Relaxed structures: Im-3m Li(110) on I4/mcm Ta2Ni(110)

10 cells of Li(110) on 4 of Ta2Ni(110), with [1-10] along [001]; the film is strained by +0.4% and −1.7% in the plane and +0.1% along its normal. The learned potential PET-MAD placed the film on the substrate, for up to three pairs of terminations. DFT then relaxed up to 6 Å on each side of the interface, with the rest of the substrate held and the rest of the film rigid, and the same atoms of each slab alone.

The interface (Li50Ni24Ta48), relaxed in r2SCAN+rVV10:
122
Lattice="4.8313 0 0 0 17.442 0 0 0 35.84" pbc="T T F"
Ta 2.418 0.849 6.563
Ta 2.416 3.518 6.564
Ta 0.002 5.21 6.563
Ta 0 7.878 6.564
Ta 2.418 9.57 6.563
Ta 2.416 12.239 6.564
Ta 0.002 13.931 6.563
Ta 0 16.599 6.564
Ta 0.001 2.183 7.578
Ta 2.416 6.543 7.578
Ta 0.001 10.904 7.578
Ta 2.416 15.264 7.578
Ni 1.209 0.001 8.606
Ni 3.624 -0.001 8.606
Ni 1.208 4.36 8.606
Ni 3.625 4.361 8.606
Ni 1.209 8.722 8.606
Ni 3.624 8.72 8.606
Ni 1.208 13.081 8.606
Ni 3.625 13.082 8.606
Ta 2.414 2.181 9.325
Ta 4.829 6.541 9.325
Ta 2.414 10.902 9.325
Ta 4.829 15.262 9.325
Ta 0.001 0.805 10.758
Ta 4.83 3.561 10.759
Ta 2.416 5.166 10.758
Ta 2.415 7.921 10.759
Ta 0.001 9.526 10.758
Ta 4.83 12.281 10.759
Ta 2.416 13.887 10.758
Ta 2.415 16.642 10.759
Ta 2.416 2.18 12.106
Ta 0 6.541 12.106
Ta 2.416 10.901 12.106
Ta 0 15.262 12.106
Ni 1.208 0 12.9
Ni 3.623 0 12.9
Ni 1.208 4.361 12.9
Ni 3.623 4.361 12.9
Ni 1.208 8.721 12.9
Ni 3.623 8.721 12.9
Ni 1.208 13.082 12.9
Ni 3.623 13.082 12.9
Ta 0 2.178 13.687
Ta 2.416 6.543 13.688
Ta 0 10.901 13.695
Ta 2.416 15.261 13.696
Ta 2.415 0.799 15.083
Ta 2.415 3.561 15.081
Ta 0 5.161 15.082
Ta 0 7.922 15.085
Ta 2.415 9.52 15.104
Ta 2.415 12.279 15.09
Ta 0 13.884 15.091
Ta 0 16.642 15.102
Ta 4.83 2.18 16.426
Ta 2.415 6.545 16.428
Ta 4.831 10.913 16.442
Ta 2.415 15.252 16.445
Ni 1.208 4.361 17.312
Ni 3.621 4.362 17.312
Ni 1.203 8.728 17.326
Ni 3.627 8.727 17.326
Ni 1.207 13.085 17.323
Ni 3.623 13.084 17.323
Ni 1.209 17.44 17.321
Ni 3.621 17.44 17.322
Ta 2.415 2.19 17.809
Ta 4.83 6.53 17.81
Ta 2.415 10.917 17.876
Ta 4.831 15.258 17.881
Li 4.83 0.727 19.408
Li 2.413 8.046 19.404
Li 4.828 9.746 19.354
Li 2.416 13.803 19.443
Li 2.413 16.506 19.377
Li 4.83 3.576 19.49
Li 2.413 5.199 19.492
Li 0 12.42 19.456
Li 2.414 1.738 20.607
Li 4.827 7.187 20.566
Li 2.405 10.658 21.311
Li 4.82 15.597 21.323
Li 4.825 5.129 22.189
Li 4.816 12.283 22.244
Li 2.4 14.011 22.237
Li 4.826 1.774 22.273
Li 2.41 3.749 22.266
Li 2.408 7.084 22.267
Li 2.403 17.147 22.334
Li 4.819 9.158 22.35
Li 0.053 0.077 24.651
Li 2.468 1.821 24.651
Li 0.053 3.566 24.651
Li 2.468 5.31 24.651
Li 0.053 7.054 24.651
Li 2.468 8.798 24.651
Li 0.053 10.542 24.651
Li 2.468 12.287 24.651
Li 0.053 14.031 24.651
Li 2.468 15.775 24.651
Li 2.465 0.081 27.067
Li 0.05 1.825 27.067
Li 2.465 3.569 27.067
Li 0.05 5.313 27.067
Li 2.465 7.057 27.067
Li 0.05 8.802 27.067
Li 2.465 10.546 27.067
Li 0.05 12.29 27.067
Li 2.465 14.034 27.067
Li 0.05 15.778 27.067
Li 0.041 0.083 29.428
Li 2.457 1.827 29.428
Li 0.041 3.571 29.428
Li 2.457 5.316 29.428
Li 0.041 7.06 29.428
Li 2.457 8.804 29.428
Li 0.041 10.548 29.428
Li 2.457 12.292 29.428
Li 0.041 14.037 29.428
Li 2.457 15.781 29.428

The strained slab of Im-3m Li(110) alone (Li50), relaxed in r2SCAN+rVV10:
50
Lattice="4.8313 0 0 0 17.442 0 0 0 23.04" pbc="T T F"
Li 0.045 0.081 6.747
Li 2.461 1.825 6.747
Li 0.045 3.57 6.747
Li 2.461 5.314 6.747
Li 0.045 7.058 6.747
Li 2.461 8.802 6.747
Li 0.045 10.546 6.747
Li 2.461 12.29 6.747
Li 0.045 14.035 6.747
Li 2.461 15.779 6.747
Li 2.47 0.079 9.106
Li 0.054 1.823 9.106
Li 2.47 3.567 9.106
Li 0.054 5.311 9.106
Li 2.47 7.055 9.106
Li 0.054 8.8 9.106
Li 2.47 10.544 9.106
Li 0.054 12.288 9.106
Li 2.47 14.032 9.106
Li 0.054 15.776 9.106
Li 0.058 0.074 11.517
Li 2.474 1.819 11.517
Li 0.058 3.563 11.517
Li 2.474 5.307 11.517
Li 0.058 7.051 11.517
Li 2.474 8.795 11.517
Li 0.058 10.54 11.517
Li 2.474 12.284 11.517
Li 0.058 14.028 11.517
Li 2.474 15.772 11.517
Li 2.471 0.078 13.932
Li 0.055 1.822 13.932
Li 2.471 3.566 13.932
Li 0.055 5.31 13.932
Li 2.471 7.054 13.932
Li 0.055 8.799 13.932
Li 2.471 10.543 13.932
Li 0.055 12.287 13.932
Li 2.471 14.031 13.932
Li 0.055 15.775 13.932
Li 0.046 0.08 16.293
Li 2.462 1.825 16.293
Li 0.046 3.569 16.293
Li 2.462 5.313 16.293
Li 0.046 7.057 16.293
Li 2.462 8.801 16.293
Li 0.046 10.545 16.293
Li 2.462 12.29 16.293
Li 0.046 14.034 16.293
Li 2.462 15.778 16.293

The interface (Li50Ni24Ta48), relaxed in r2SCAN+rVV10:
122
Lattice="4.8313 0 0 0 17.442 0 0 0 38.4" pbc="T T F"
Ta 2.413 2.184 7.584
Ta 4.829 6.545 7.584
Ta 2.413 10.905 7.584
Ta 4.829 15.265 7.584
Ni 1.205 0.002 8.04
Ni 3.621 0.003 8.039
Ni 1.205 4.363 8.039
Ni 3.621 4.362 8.04
Ni 1.205 8.723 8.04
Ni 3.621 8.724 8.039
Ni 1.205 13.084 8.039
Ni 3.621 13.083 8.04
Ta 4.829 2.182 8.918
Ta 2.414 6.543 8.918
Ta 4.829 10.903 8.918
Ta 2.414 15.264 8.918
Ta 2.414 0.795 10.249
Ta 4.829 5.156 10.249
Ta 2.414 9.516 10.249
Ta 4.829 13.877 10.249
Ta 2.411 3.568 10.251
Ta 4.827 7.928 10.251
Ta 2.411 12.289 10.251
Ta 4.827 16.649 10.251
Ta 0 2.181 11.627
Ta 2.416 6.542 11.627
Ta 0 10.902 11.627
Ta 2.416 15.263 11.627
Ni 1.208 0 12.397
Ni 3.623 0 12.397
Ni 1.208 4.361 12.397
Ni 3.623 4.361 12.397
Ni 1.208 8.721 12.397
Ni 3.623 8.721 12.397
Ni 1.208 13.082 12.397
Ni 3.623 13.082 12.397
Ta 2.416 2.18 13.191
Ta 0 6.541 13.191
Ta 2.416 10.901 13.191
Ta 0 15.262 13.191
Ta 0 0.789 14.573
Ta 0 3.56 14.558
Ta 2.416 5.156 14.559
Ta 2.416 7.924 14.559
Ta 0 9.521 14.557
Ta 0 12.29 14.574
Ta 2.415 13.874 14.572
Ta 2.415 16.645 14.57
Ta 2.415 2.173 15.977
Ta 0.001 6.539 15.973
Ta 2.415 10.907 15.983
Ta 4.83 15.263 15.986
Ni 1.21 4.355 16.719
Ni 3.621 4.355 16.719
Ni 1.209 8.722 16.72
Ni 3.624 8.722 16.719
Ni 1.207 17.439 16.748
Ni 3.622 17.439 16.748
Ni 1.201 13.089 16.753
Ni 3.628 13.088 16.753
Ta 4.831 2.179 17.672
Ta 2.416 6.539 17.673
Ta 4.831 10.896 17.685
Ta 2.414 15.261 17.667
Ta 2.416 3.568 18.84
Ta 0.001 5.16 18.808
Ta 0.001 7.885 18.807
Ta 2.42 9.486 18.837
Ta 2.412 12.225 18.816
Ta 2.414 0.849 18.852
Ta 4.829 13.913 18.893
Ta 4.829 16.656 18.875
Li 2.415 15.48 20.348
Li 4.82 2.019 20.487
Li 4.814 11.209 20.543
Li 2.399 6.566 20.557
Li 2.408 13.159 21.497
Li 4.804 5.046 21.611
Li 4.798 8.214 21.591
Li 2.385 10.13 21.591
Li 4.83 15.404 21.575
Li 2.39 3.185 21.651
Li 2.411 0.36 21.851
Li 4.819 13.317 23.492
Li 2.388 8.201 23.702
Li 4.826 17.291 23.695
Li 4.802 2.952 23.75
Li 2.388 4.999 23.785
Li 4.808 10.087 23.808
Li 2.409 15.24 23.777
Li 4.805 6.573 24.005
Li 2.398 11.731 23.995
Li 4.816 1.327 26.221
Li 2.4 3.071 26.221
Li 4.816 4.815 26.221
Li 2.4 6.559 26.221
Li 4.816 8.304 26.221
Li 2.4 10.048 26.221
Li 4.816 11.792 26.221
Li 2.4 13.536 26.221
Li 4.816 15.28 26.221
Li 2.4 17.025 26.221
Li 2.397 1.33 28.637
Li 4.813 3.075 28.637
Li 2.397 4.819 28.637
Li 4.813 6.563 28.637
Li 2.397 8.307 28.637
Li 4.813 10.051 28.637
Li 2.397 11.796 28.637
Li 4.813 13.54 28.637
Li 2.397 15.284 28.637
Li 4.813 17.028 28.637
Li 4.804 1.333 30.997
Li 2.389 3.077 30.997
Li 4.804 4.821 30.997
Li 2.389 6.565 30.997
Li 4.804 8.31 30.997
Li 2.389 10.054 30.997
Li 4.804 11.798 30.997
Li 2.389 13.542 30.997
Li 4.804 15.286 30.997
Li 2.389 17.031 30.997

The interface (Li50Ni24Ta48), relaxed in r2SCAN+rVV10:
122
Lattice="4.8313 0 0 0 17.442 0 0 0 36" pbc="T T F"
Ta 0.003 2.179 6.502
Ta 2.419 6.54 6.502
Ta 0.003 10.9 6.502
Ta 2.419 15.261 6.502
Ta 2.42 0.768 7.634
Ta 2.418 3.587 7.635
Ta 0.004 5.129 7.634
Ta 0.002 7.947 7.635
Ta 2.42 9.489 7.634
Ta 2.418 12.307 7.635
Ta 0.004 13.85 7.634
Ta 0.002 16.668 7.635
Ta 4.83 2.18 9.048
Ta 2.414 6.54 9.048
Ta 4.83 10.9 9.048
Ta 2.414 15.261 9.048
Ni 1.211 0 9.794
Ni 1.21 4.358 9.793
Ni 3.627 4.361 9.794
Ni 1.211 8.721 9.794
Ni 3.626 8.719 9.793
Ni 1.21 13.079 9.793
Ni 3.627 13.082 9.794
Ni 3.626 17.44 9.793
Ta 2.416 2.181 10.628
Ta 0.001 6.541 10.628
Ta 2.416 10.902 10.628
Ta 0.001 15.262 10.628
Ta 0 0.794 11.978
Ta 0 3.567 11.978
Ta 2.416 5.154 11.978
Ta 2.416 7.927 11.978
Ta 0 9.515 11.978
Ta 0 12.288 11.978
Ta 2.416 13.875 11.978
Ta 2.416 16.648 11.978
Ta 2.416 2.18 13.365
Ta 0 6.541 13.365
Ta 2.416 10.901 13.365
Ta 0 15.262 13.365
Ni 1.207 0 14.152
Ni 3.623 0 14.152
Ni 1.208 4.364 14.152
Ni 3.623 4.365 14.152
Ni 1.207 8.721 14.151
Ni 3.623 8.721 14.151
Ni 1.207 13.077 14.152
Ni 3.623 13.078 14.152
Ta 4.831 2.179 14.947
Ta 2.415 6.553 14.945
Ta 0 10.889 14.945
Ta 2.415 15.264 14.946
Ta 2.414 0.789 16.317
Ta 2.414 3.563 16.301
Ta 4.83 5.167 16.303
Ta 4.83 7.946 16.328
Ta 2.414 9.496 16.329
Ta 2.415 12.275 16.303
Ta 4.83 13.879 16.301
Ta 4.83 16.653 16.316
Ta 4.827 2.181 17.664
Ta 2.413 6.661 17.67
Ta 4.828 10.783 17.67
Ta 2.413 15.263 17.664
Ni 1.212 4.404 18.41
Ni 3.614 4.404 18.41
Ni 1.199 13.04 18.409
Ni 3.629 13.04 18.41
Ni 1.203 0.002 18.462
Ni 3.619 0.001 18.463
Ni 1.204 8.722 18.594
Ni 3.62 8.721 18.594
Li 4.828 6.568 19.295
Li 2.413 10.877 19.295
Li 2.411 2.242 19.432
Li 4.827 15.203 19.432
Li 2.413 5.458 20.354
Li 4.829 11.989 20.354
Li 4.822 0.902 20.475
Li 4.827 3.785 20.489
Li 2.412 13.662 20.488
Li 2.407 16.546 20.475
Li 2.404 8.083 20.892
Li 4.82 9.363 20.891
Li 4.814 6.24 22.418
Li 2.4 11.209 22.418
Li 2.388 0.977 22.548
Li 4.804 16.473 22.548
Li 2.389 4.174 22.673
Li 4.806 13.276 22.673
Li 4.8 2.555 22.892
Li 2.385 14.894 22.892
Li 4.796 0.875 25.032
Li 2.38 2.62 25.032
Li 4.796 4.364 25.032
Li 2.38 6.108 25.032
Li 4.796 7.852 25.032
Li 2.38 9.597 25.032
Li 4.796 11.341 25.032
Li 2.38 13.085 25.032
Li 4.796 14.829 25.032
Li 2.38 16.573 25.032
Li 2.377 0.879 27.447
Li 4.793 2.623 27.447
Li 2.377 4.367 27.447
Li 4.793 6.111 27.447
Li 2.377 7.856 27.447
Li 4.793 9.6 27.447
Li 2.377 11.344 27.447
Li 4.793 13.088 27.447
Li 2.377 14.832 27.447
Li 4.793 16.577 27.447
Li 4.784 0.881 29.808
Li 2.369 2.626 29.808
Li 4.784 4.37 29.808
Li 2.369 6.114 29.808
Li 4.784 7.858 29.808
Li 2.369 9.602 29.808
Li 4.784 11.347 29.808
Li 2.369 13.091 29.808
Li 4.784 14.835 29.808
Li 2.369 16.579 29.808
